Relaxed structures from a DFT study of these cases:
- an O vacancy near the interface of amorphous Al2O3 on amorphous InGaZnO4
- an O vacancy with added F near the interface of amorphous Al2O3 on amorphous InGaZnO4

They can include metastable forms and reference structures, such as a clean host or a free molecule. Learned potentials proposed many of the starting structures, and made any amorphous part.

A periodic cell (Al52FGa20In20O157Zn20, net moment 1 μB), relaxed in r2SCAN:
270
Lattice="11 0 0 0 11 0 0 0 25.6374" pbc="T T T"
O 7.582 9.485 0.208
O 0.293 9.919 0.22
Ga 8.298 3.762 0.305
In 2.571 3.953 0.485
O 5.697 7.18 0.627
Zn 6.983 0.264 0.705
Zn 3.567 0.545 0.692
In 9.42 9.097 1.042
Ga 5.691 5.298 1.068
O 8.959 5.344 1.077
In 3.576 7.517 1.084
O 1.392 7.724 1.13
O 5.849 3.238 1.159
In 10.945 6.15 1.178
O 3.837 5.388 1.305
O 3.086 2.213 1.636
O 9.089 2.675 1.594
Zn 10.991 2.899 1.638
O 3.338 9.815 1.591
O 0.406 0.973 1.727
Zn 1.461 9.648 1.842
O 0.93 4.482 2.171
O 5.809 0.298 2.341
O 8.769 10.632 2.416
O 9.63 7.557 2.528
Ga 5.777 2.131 2.562
O 6.385 5.564 2.849
Zn 8.432 5.831 2.94
Ga 10.345 0.317 3.064
O 4.281 7.705 3.089
Ga 2.825 2.041 3.432
Zn 8.838 2.9 3.494
O 0.374 9.742 3.484
In 4.252 9.89 3.494
O 1.027 6.734 3.698
O 7.147 2.111 3.801
O 4.577 2.704 3.877
Zn 4.966 4.716 3.958
Ga 1.319 4.891 3.966
Ga 10.707 7.996 3.978
In 7.351 10.936 4.106
O 2.884 0.376 4.155
O 9.351 4.573 4.24
O 1.612 3.026 4.349
Zn 2.847 7.14 4.272
In 6.016 7.333 4.291
O 10.086 1.487 4.457
O 6.005 9.4 4.463
O 3.186 5.212 4.56
O 7.92 6.914 4.982
Zn 1.571 10.208 5.029
O 2.934 8.855 5.127
O 8.746 10.066 5.436
Ga 5.698 2.448 5.484
O 6.152 4.255 5.513
Zn 0.097 2.977 5.634
O 10.643 8.152 5.783
O 6.562 0.911 5.915
O 0.828 4.928 5.894
In 8.258 5.007 5.943
O 5.053 6.851 6.135
In 9.74 0.559 6.438
In 2.77 4.081 6.381
O 4.118 2.356 6.569
In 8.632 8.257 6.573
Zn 0.259 6.548 6.741
O 0.798 10.771 6.73
In 3.854 8.312 6.934
O 9.703 2.646 7.005
Zn 2.708 0.952 7.063
O 1.47 2.535 7.146
O 4.122 10.428 7.31
Zn 5.628 5.409 7.363
O 9.37 6.329 7.383
O 1.725 7.695 7.613
In 6.311 10.851 7.647
O 7.394 4.452 7.778
O 7.016 8.858 7.81
Ga 0.78 9.3 7.876
O 3.979 4.534 8.038
O 8.402 0.439 8.105
In 8.056 2.57 8.461
Ga 4.373 2.73 8.521
O 6.04 1.884 8.606
O 10.089 9.07 8.64
In 0.224 3.059 8.755
Zn 8.493 5.545 9.004
O 3.264 1.215 9.116
O 4.169 8.358 9.053
Ga 3.822 10.264 9.204
O 5.926 6.119 9.282
O 1.914 9.8 9.339
O 9.408 3.834 9.599
Zn 2.254 7.631 9.57
In 6.289 8.161 9.644
O 10.843 1.216 9.7
O 5.595 10.438 9.908
In 9.291 10.89 9.939
O 1.706 3.879 9.958
Zn 1.564 0.542 10.107
Ga 9.975 7.905 10.141
Ga 4.7 5.267 10.338
O 8.312 7.059 10.257
O 4.556 3.395 10.371
O 0.499 6.952 10.375
Zn 6.061 1.366 10.526
O 8.019 1.5 10.586
O 3.212 6.413 10.752
Ga 2.878 2.966 11.142
O 9.765 9.373 11.322
In 1.249 5.342 11.517
In 9.244 2.845 11.575
O 2.159 1.379 11.714
O 3.358 9.322 11.844
Ga 4.226 7.531 11.947
O 5.43 5.905 12.036
Zn 7.504 6.24 11.961
O 5.897 8.487 11.973
O 10.96 3.731 12.148
O 5.213 1.228 12.241
Zn 5.04 10.322 12.182
O 8.098 4.463 12.39
O 2.82 4.207 12.475
O 10.103 1.192 12.863
Ga 0.953 1.279 13.087
Ga 9.795 8.886 13.099
O 8.29 7.704 13.241
Ga 2.272 9.133 13.326
Zn 4.112 5.154 13.424
O 0.57 8.248 13.425
O 3.329 7.266 13.52
O 0.713 5.577 13.65
Ga 5.95 1.898 13.715
Ga 6.692 8.465 13.764
F 5.65 3.763 13.873
Al 0.103 3.978 13.887
O 1.506 10.754 13.948
O 7.717 2.266 13.997
Al 7.966 4.055 14.074
O 6.295 10.233 14.069
O 1.075 2.6 14.339
Al 0.689 6.951 14.65
O 9.502 9.896 14.588
In 9.313 1.021 14.833
O 9.585 3.905 14.831
O 7.434 5.492 15.013
O 3.106 9.208 15.08
O 5.762 7.606 15.232
Al 3.669 7.506 15.345
O 5.323 1.444 15.408
O 4.157 5.677 15.368
O 10.223 7.192 15.578
Al 1.961 10.422 15.685
Al 6.203 10.913 15.698
O 2.005 6.757 15.765
O 3.09 3.402 15.873
Al 5.84 5.713 15.871
Al 8.656 6.448 16.014
Al 9.851 8.934 16.048
Al 1.423 2.517 16.113
Al 2.481 5.044 16.154
O 7.851 0.251 16.256
O 2.268 0.992 16.323
O 10.559 1.873 16.41
O 0.73 4.257 16.377
O 8.213 8.199 16.351
O 0.474 9.639 16.391
Al 4.593 2.738 16.457
Al 9.897 3.577 16.682
O 5.786 4.066 16.719
O 5.537 9.735 16.802
Al 6.545 8.218 16.942
O 8.108 2.759 17.211
O 8.926 5.112 17.166
O 3.983 7.659 17.299
O 6.658 6.384 17.366
Al 7.313 4.258 17.61
O 2.736 10.136 17.685
Al 7.923 1.121 17.798
O 2.619 5.214 17.912
Al 4.208 9.301 17.871
O 4.303 1.916 17.965
O 1.547 2.531 18.117
Al 0.987 9.559 18.11
Al 2.637 1.026 18.18
Al 2.773 6.88 18.372
O 10.296 3.471 18.529
Al 1.153 4.308 18.538
O 1.392 7.925 18.573
O 10.2 9.067 18.585
O 6.497 0.512 18.653
Al 10.907 1.78 18.732
O 6.781 8.492 18.714
O 9.351 0.789 18.77
O 0.106 5.731 18.841
O 0.885 0.182 18.86
Al 7.218 6.767 19.145
Al 9.467 5.016 19.234
O 7.477 4.701 19.315
O 8.948 6.801 19.343
Al 10.703 7.406 19.279
Al 5.126 1.476 19.502
O 4.576 9.32 19.641
Al 9.496 10.277 19.68
Al 6.401 9.946 19.811
O 3.352 0.835 19.91
O 3.48 6.753 19.984
O 1.85 4.26 20.319
O 5.963 6.363 20.335
O 0.45 1.89 20.501
O 6.003 2.774 20.457
O 8.008 10.172 20.53
Al 0.992 0.173 20.753
Al 6.16 4.597 20.78
Al 4.874 7.739 20.775
O 2.063 9.723 20.844
O 5.588 0.321 20.895
O 9.789 4.687 20.957
Al 2.952 5.455 21.048
O 0.125 7.438 21.002
Al 3.763 10.41 20.986
O 10.456 10.353 21.108
Al 1.313 3.018 21.468
O 6.238 8.748 21.46
O 4.382 4.545 21.608
Al 6.612 1.637 21.83
Al 0.084 5.76 21.833
Al 1.672 8.153 21.78
O 3.645 8.301 22.012
O 1.863 6.282 22.169
Al 7.606 9.607 22.158
O 8.274 2.33 22.251
O 7.193 4.848 22.289
Al 8.871 4.186 22.395
O 2.701 2.449 22.482
O 1.028 0.426 22.561
O 0.481 3.995 22.647
O 3.883 10.935 22.777
Al 4.151 3.36 22.908
Al 10.62 10.226 22.897
O 6.998 0.094 23.021
O 9.073 9.069 23.008
O 5.618 2.39 23.124
O 9.798 5.931 23.097
Al 2.488 0.861 23.32
O 0.77 8.828 23.276
O 5.032 6.443 23.532
Al 4.157 7.914 23.638
Al 6.581 5.76 23.693
Al 9.289 7.451 23.773
Al 5.362 10.832 23.765
Al 8.718 1.724 23.876
O 10.01 0.534 24.189
O 9.324 3.543 24.192
O 7.583 7.161 24.186
Al 0.105 3.955 24.335
O 5.374 9.121 24.251
O 4.061 3.48 24.671
O 2.84 8.041 24.765
O 2.167 0.557 24.981
Al 5.72 2.65 25.016
Al 1.055 8.385 25.017
O 6.691 4.605 25.074
O 5.21 0.82 25.24
O 7.513 1.96 25.178
O 0.994 5.172 25.215
O 10.272 7.663 25.235
Al 6.572 8.224 25.202
O 0.593 2.591 25.338
Al 0.457 0.755 25.502

A periodic cell (Al52FGa20In20O157Zn20, charge +1), relaxed in r2SCAN:
270
Lattice="11 0 0 0 11 0 0 0 25.6374" pbc="T T T"
O 7.579 9.482 0.223
O 0.283 9.917 0.243
Ga 8.301 3.756 0.315
In 2.578 3.95 0.495
Zn 6.958 0.256 0.69
Zn 3.558 0.539 0.684
O 5.703 7.185 0.652
Ga 5.696 5.301 1.075
O 8.968 5.334 1.095
In 3.579 7.513 1.085
O 1.394 7.721 1.141
In 9.415 9.09 1.052
O 5.857 3.233 1.174
In 10.95 6.146 1.174
O 3.842 5.384 1.324
O 3.092 2.203 1.644
O 9.088 2.667 1.61
Zn 10.992 2.897 1.643
O 3.341 9.816 1.604
O 0.413 0.973 1.745
Zn 1.464 9.643 1.848
O 0.929 4.478 2.185
O 5.821 0.287 2.356
O 9.635 7.549 2.54
O 8.785 10.611 2.453
Ga 5.786 2.121 2.57
O 6.391 5.563 2.866
Zn 8.442 5.82 2.949
Ga 10.358 0.311 3.08
O 4.29 7.703 3.096
Ga 2.836 2.027 3.438
Zn 8.84 2.89 3.504
O 0.387 9.735 3.499
In 4.263 9.886 3.497
O 1.034 6.723 3.72
O 7.149 2.1 3.822
O 4.587 2.693 3.888
Zn 4.973 4.703 3.962
Ga 1.329 4.88 3.974
Ga 10.719 7.991 3.981
In 7.363 10.924 4.118
O 2.902 0.37 4.179
O 9.345 4.559 4.262
Zn 2.856 7.13 4.267
In 6.022 7.327 4.293
O 1.63 3.015 4.362
O 10.094 1.475 4.482
O 6.012 9.394 4.479
O 3.196 5.202 4.569
O 7.92 6.909 5
Zn 1.584 10.199 5.036
O 2.939 8.84 5.133
Ga 5.719 2.434 5.489
O 6.16 4.247 5.526
O 8.748 10.059 5.467
Zn 0.109 2.957 5.643
O 10.645 8.137 5.786
O 6.597 0.908 5.941
O 0.836 4.907 5.906
In 8.254 5.003 5.955
O 5.063 6.838 6.139
In 2.784 4.051 6.374
In 9.746 0.548 6.463
O 4.143 2.338 6.58
In 8.645 8.244 6.584
Zn 0.267 6.533 6.731
O 0.798 10.753 6.731
In 3.86 8.294 6.932
O 9.722 2.626 7.029
Zn 2.74 0.935 7.063
O 1.489 2.511 7.154
O 4.137 10.404 7.298
Zn 5.63 5.391 7.37
O 9.379 6.315 7.39
O 1.726 7.681 7.611
In 6.334 10.831 7.656
O 7.41 4.436 7.791
O 7.033 8.832 7.812
Ga 0.788 9.288 7.879
O 3.979 4.517 8.034
O 8.418 0.422 8.134
In 8.071 2.559 8.49
Ga 4.39 2.719 8.537
O 6.059 1.882 8.63
O 10.098 9.062 8.639
In 0.236 3.042 8.759
Zn 8.509 5.529 9.017
O 4.176 8.336 9.048
O 3.301 1.18 9.108
Ga 3.847 10.237 9.195
O 5.921 6.106 9.282
O 1.932 9.775 9.332
O 10.894 1.172 9.64
O 9.43 3.823 9.62
Zn 2.243 7.604 9.566
In 6.288 8.145 9.642
O 5.653 10.402 9.839
O 1.683 3.881 9.978
In 9.326 10.907 9.969
Zn 1.611 0.524 10.097
Ga 9.969 7.902 10.137
O 8.303 7.061 10.244
Ga 4.686 5.268 10.341
O 4.533 3.402 10.375
O 0.478 6.932 10.367
Zn 6.091 1.301 10.526
O 8.045 1.504 10.593
O 3.201 6.41 10.753
Ga 2.866 2.982 11.164
O 9.738 9.367 11.313
In 1.197 5.324 11.548
In 9.246 2.855 11.627
O 2.166 1.379 11.699
O 3.365 9.335 11.832
Ga 4.22 7.535 11.936
O 5.422 5.913 12.033
Zn 7.5 6.255 11.967
O 5.898 8.489 11.956
O 5.213 1.214 12.219
O 10.964 3.699 12.239
Zn 5.015 10.314 12.285
O 8.081 4.479 12.377
O 2.806 4.218 12.495
O 10.087 1.125 12.816
Ga 0.932 1.261 13.048
Ga 9.79 8.912 13.103
O 8.289 7.721 13.229
Ga 2.27 9.127 13.317
Zn 4.112 5.165 13.424
O 0.556 8.262 13.407
O 3.319 7.286 13.507
O 0.665 5.608 13.629
Ga 5.945 1.899 13.693
Ga 6.689 8.459 13.764
O 7.717 2.253 13.93
F 5.686 3.775 13.858
O 1.511 10.748 13.923
Al 0.138 3.992 14.016
Al 7.929 4.056 14.059
O 6.26 10.226 14.061
O 1.064 2.53 14.324
Al 0.67 6.972 14.643
O 9.491 9.911 14.595
In 9.318 1.041 14.817
O 9.533 3.849 14.824
O 7.431 5.51 15
O 3.115 9.22 15.07
O 5.755 7.612 15.225
Al 3.661 7.515 15.34
O 5.316 1.455 15.384
O 4.15 5.686 15.355
O 10.212 7.212 15.582
O 1.997 6.772 15.745
Al 1.962 10.432 15.663
Al 6.188 10.922 15.692
O 3.091 3.411 15.85
Al 5.835 5.725 15.862
Al 8.644 6.467 16.013
Al 1.433 2.514 16.084
O 0.699 4.264 16.124
Al 2.45 5.046 16.119
Al 9.846 8.952 16.062
O 7.836 0.279 16.235
O 2.278 0.995 16.315
O 8.201 8.219 16.343
O 10.559 1.872 16.434
Al 4.591 2.752 16.443
O 0.48 9.649 16.374
Al 9.876 3.58 16.663
O 5.787 4.077 16.703
O 5.53 9.74 16.798
Al 6.539 8.227 16.942
O 8.106 2.775 17.216
O 8.929 5.126 17.155
O 3.973 7.655 17.294
O 6.66 6.391 17.358
Al 7.309 4.278 17.605
O 2.739 10.144 17.683
Al 7.914 1.132 17.787
O 2.552 5.209 17.882
Al 4.202 9.299 17.869
O 4.308 1.933 17.952
O 1.549 2.571 18.072
Al 0.993 9.573 18.092
Al 2.641 1.041 18.163
Al 2.753 6.874 18.36
O 10.322 3.5 18.499
O 6.493 0.521 18.647
Al 1.17 4.301 18.647
O 1.386 7.937 18.568
O 10.195 9.083 18.562
Al 10.901 1.785 18.675
O 6.769 8.496 18.714
O 0.89 0.201 18.835
O 9.345 0.799 18.758
O 0.121 5.736 18.874
Al 7.218 6.774 19.146
Al 9.467 5.032 19.226
O 7.479 4.72 19.31
O 8.952 6.816 19.327
Al 10.705 7.424 19.279
Al 5.129 1.496 19.493
O 4.567 9.329 19.641
Al 9.489 10.288 19.667
Al 6.395 9.956 19.808
O 3.349 0.864 19.898
O 3.474 6.739 19.968
O 5.962 6.373 20.34
O 1.878 4.246 20.356
O 0.458 1.912 20.461
O 6.005 2.788 20.46
O 8.004 10.176 20.524
Al 0.988 0.193 20.731
Al 6.162 4.609 20.79
Al 4.864 7.748 20.764
O 2.069 9.745 20.849
O 5.58 0.337 20.889
O 9.784 4.698 20.951
O 0.119 7.461 21.005
Al 3.764 10.445 20.97
Al 2.96 5.468 21.075
O 10.458 10.364 21.092
Al 1.306 2.998 21.492
O 6.225 8.762 21.46
O 4.39 4.561 21.633
Al 6.612 1.647 21.832
Al 0.071 5.775 21.83
Al 1.67 8.169 21.783
O 3.631 8.267 22.014
O 1.844 6.284 22.173
Al 7.602 9.611 22.153
O 8.276 2.336 22.259
O 7.197 4.853 22.299
Al 8.879 4.191 22.399
O 1.014 0.466 22.541
O 2.703 2.454 22.504
O 0.453 3.983 22.65
O 3.877 10.933 22.772
Al 4.154 3.366 22.922
Al 10.618 10.241 22.884
O 6.994 0.097 23.018
O 9.073 9.076 23.002
O 5.62 2.393 23.133
O 9.793 5.937 23.097
Al 2.481 0.856 23.319
O 0.775 8.855 23.281
O 5.033 6.441 23.579
Al 4.153 7.911 23.643
Al 6.586 5.76 23.706
Al 9.287 7.459 23.773
Al 5.358 10.831 23.759
Al 8.717 1.725 23.883
O 10.011 0.535 24.194
O 9.322 3.544 24.211
O 7.585 7.165 24.196
Al 0.106 3.944 24.343
O 5.369 9.123 24.257
O 4.068 3.48 24.688
O 2.836 8.046 24.774
O 2.155 0.537 24.977
Al 5.723 2.649 25.025
Al 1.052 8.395 25.021
O 6.698 4.608 25.092
O 5.206 0.815 25.243
O 7.512 1.955 25.187
O 1.001 5.16 25.223
O 10.274 7.664 25.237
Al 6.567 8.222 25.207
O 0.596 2.584 25.351
Al 0.451 0.75 25.511

A periodic cell (Al52FGa20In20O157Zn20, charge +1), relaxed in HSE06:
270
Lattice="11 0 0 0 11 0 0 0 25.6374" pbc="T T T"
O 7.575 9.464 0.221
O 0.264 9.904 0.221
Ga 8.302 3.75 0.294
In 2.586 3.953 0.478
O 5.686 7.189 0.62
Zn 6.924 0.232 0.658
Zn 3.546 0.55 0.669
In 9.406 9.075 1.038
Ga 5.685 5.309 1.054
O 8.975 5.325 1.067
In 10.949 6.132 1.145
In 3.574 7.517 1.062
O 1.39 7.709 1.117
O 5.842 3.232 1.163
O 3.834 5.395 1.288
O 3.063 2.216 1.634
O 9.084 2.682 1.605
Zn 10.993 2.888 1.608
O 3.332 9.821 1.591
O 0.392 0.957 1.718
Zn 1.454 9.646 1.815
O 0.911 4.479 2.183
O 5.815 0.293 2.332
O 9.646 7.537 2.513
O 8.791 10.575 2.464
Ga 5.798 2.118 2.555
O 6.373 5.581 2.845
Zn 8.432 5.807 2.912
Ga 10.356 0.299 3.064
O 4.283 7.711 3.068
Ga 2.841 2.028 3.429
Zn 8.841 2.874 3.502
O 0.394 9.73 3.481
In 4.254 9.89 3.47
O 1.05 6.722 3.714
O 7.15 2.075 3.812
O 4.595 2.681 3.871
Ga 10.732 7.984 3.943
Zn 4.98 4.69 3.951
Ga 1.345 4.881 3.961
In 7.358 10.918 4.104
O 2.902 0.367 4.155
O 9.295 4.561 4.254
Zn 2.866 7.128 4.252
In 6 7.342 4.271
O 1.645 3.019 4.359
O 6.004 9.401 4.426
O 10.108 1.463 4.468
O 3.205 5.197 4.564
O 7.88 6.922 4.987
Zn 1.586 10.19 5.022
O 2.948 8.84 5.12
Ga 5.713 2.428 5.48
O 6.157 4.236 5.511
O 8.722 10.076 5.475
Zn 0.125 2.962 5.646
O 10.612 8.131 5.74
O 6.589 0.906 5.934
O 0.849 4.915 5.89
In 8.219 5.03 5.928
O 5.061 6.864 6.126
In 9.752 0.543 6.444
In 2.786 4.049 6.362
In 8.627 8.24 6.534
O 4.152 2.346 6.578
Zn 0.261 6.552 6.7
O 0.792 10.747 6.72
In 3.855 8.313 6.913
O 9.748 2.598 7.031
Zn 2.76 0.957 7.067
O 1.501 2.524 7.158
O 4.151 10.415 7.275
Zn 5.617 5.408 7.367
O 9.367 6.333 7.355
O 1.717 7.715 7.605
In 6.364 10.834 7.644
O 7.417 4.445 7.764
O 7.064 8.841 7.807
Ga 0.806 9.323 7.908
O 3.981 4.514 8.002
O 8.436 0.438 8.126
In 8.078 2.566 8.458
Ga 4.412 2.737 8.539
O 6.08 1.9 8.645
O 10.13 9.097 8.68
In 0.242 3.018 8.762
Zn 8.529 5.536 8.984
O 4.188 8.354 9.013
O 3.327 1.191 9.112
Ga 3.876 10.257 9.158
O 5.919 6.122 9.286
O 1.97 9.8 9.339
O 9.422 3.802 9.593
Zn 2.263 7.627 9.555
In 6.284 8.153 9.615
O 10.932 1.164 9.664
O 5.681 10.394 9.785
In 9.361 10.904 9.941
O 1.667 3.903 9.961
Zn 1.654 0.534 10.143
O 8.323 7.054 10.239
Ga 9.972 7.92 10.156
O 4.514 3.44 10.366
Ga 4.703 5.295 10.374
O 0.491 6.965 10.382
Zn 6.139 1.249 10.526
O 8.088 1.474 10.6
O 3.227 6.457 10.757
Ga 2.851 3.023 11.148
O 9.734 9.382 11.33
In 1.209 5.364 11.527
In 9.239 2.859 11.605
O 2.169 1.429 11.736
O 3.359 9.353 11.901
O 5.433 5.932 12.046
Zn 7.507 6.251 11.963
Ga 4.226 7.562 11.963
O 5.89 8.509 11.962
O 5.287 1.207 12.235
O 10.947 3.749 12.16
O 8.1 4.473 12.397
Zn 4.996 10.327 12.384
O 2.793 4.275 12.459
O 10.117 1.221 12.889
Ga 0.967 1.297 13.116
Ga 9.78 8.904 13.113
O 8.279 7.725 13.226
Zn 4.086 5.195 13.439
O 0.548 8.259 13.443
Ga 2.249 9.131 13.361
O 3.335 7.276 13.532
O 0.672 5.606 13.641
Ga 5.952 1.942 13.717
Ga 6.683 8.45 13.774
F 5.596 3.773 13.857
Al 0.11 3.994 13.902
O 7.718 2.3 13.998
O 1.509 10.765 13.964
Al 7.995 4.08 14.086
O 6.25 10.209 14.091
O 1.099 2.631 14.344
O 9.488 9.915 14.595
Al 0.658 6.956 14.671
In 9.305 1.041 14.843
O 9.597 3.916 14.84
O 7.435 5.502 15.018
O 3.087 9.205 15.094
O 5.76 7.604 15.235
O 5.313 1.455 15.393
O 4.152 5.686 15.389
Al 3.653 7.505 15.364
O 10.192 7.203 15.594
Al 1.955 10.427 15.71
Al 6.184 10.925 15.71
O 1.99 6.751 15.761
O 3.088 3.413 15.89
Al 5.839 5.714 15.876
Al 1.42 2.528 16.124
Al 8.624 6.465 16.06
Al 9.838 8.946 16.054
O 7.831 0.276 16.244
Al 2.474 5.048 16.174
O 2.262 1.003 16.329
O 10.553 1.884 16.393
O 0.729 4.264 16.381
O 8.197 8.227 16.357
O 0.461 9.644 16.395
Al 4.589 2.745 16.464
Al 9.9 3.582 16.691
O 5.79 4.069 16.719
O 5.524 9.74 16.807
Al 6.53 8.225 16.948
O 8.111 2.761 17.22
O 8.924 5.109 17.175
O 3.971 7.662 17.304
O 6.68 6.39 17.353
Al 7.314 4.255 17.615
O 2.722 10.139 17.674
Al 7.919 1.125 17.799
O 2.606 5.222 17.926
Al 4.194 9.305 17.875
O 4.303 1.914 17.963
O 1.539 2.534 18.12
Al 0.974 9.56 18.114
Al 2.632 1.032 18.181
Al 2.763 6.886 18.384
O 10.297 3.473 18.533
Al 1.144 4.311 18.549
O 1.385 7.93 18.58
O 10.194 9.067 18.585
O 6.495 0.514 18.654
Al 10.906 1.783 18.742
O 6.752 8.481 18.719
O 9.353 0.788 18.76
O 0.88 0.182 18.864
O 0.1 5.732 18.852
Al 9.461 5.022 19.234
Al 7.211 6.762 19.15
O 7.463 4.711 19.315
O 8.941 6.804 19.332
Al 10.696 7.408 19.283
Al 5.123 1.474 19.501
O 4.562 9.327 19.641
Al 9.493 10.28 19.674
Al 6.39 9.946 19.813
O 3.355 0.834 19.901
O 3.48 6.752 19.987
O 1.847 4.26 20.325
O 5.96 6.365 20.345
O 0.452 1.887 20.503
O 5.992 2.78 20.459
O 8.003 10.165 20.516
Al 0.979 0.169 20.755
Al 6.151 4.601 20.789
Al 4.869 7.744 20.771
O 2.055 9.726 20.849
O 5.587 0.328 20.896
O 9.775 4.692 20.956
O 0.114 7.439 21.004
Al 3.752 10.412 20.978
Al 2.947 5.458 21.052
O 10.444 10.353 21.105
Al 1.31 3.018 21.467
O 6.227 8.763 21.453
O 4.373 4.548 21.623
Al 6.608 1.648 21.823
Al 0.074 5.759 21.825
Al 1.661 8.151 21.778
O 3.636 8.297 22.007
Al 7.602 9.613 22.145
O 8.264 2.339 22.249
O 1.85 6.283 22.163
O 7.184 4.846 22.298
Al 8.866 4.192 22.397
O 2.687 2.445 22.492
O 1.009 0.423 22.559
O 0.466 3.991 22.639
O 3.87 10.938 22.766
Al 4.144 3.348 22.906
Al 10.607 10.22 22.89
O 7.004 0.101 23.014
O 9.061 9.065 23
O 5.607 2.376 23.125
O 9.793 5.925 23.094
Al 2.47 0.851 23.313
O 0.757 8.824 23.275
O 5.038 6.466 23.551
Al 4.154 7.931 23.632
Al 6.576 5.762 23.698
Al 5.357 10.848 23.733
Al 9.287 7.448 23.762
Al 8.701 1.716 23.864
O 9.99 0.525 24.181
O 9.317 3.537 24.192
O 7.585 7.158 24.185
O 5.374 9.139 24.239
Al 0.101 3.93 24.324
O 4.062 3.474 24.67
O 2.837 8.054 24.763
O 2.144 0.536 24.97
Al 5.717 2.649 25.014
Al 1.045 8.383 25.009
O 6.686 4.612 25.087
O 5.201 0.815 25.227
O 7.505 1.962 25.174
O 1.001 5.127 25.221
O 10.267 7.653 25.23
Al 6.562 8.219 25.181
O 0.573 2.566 25.325
Al 0.433 0.739 25.486
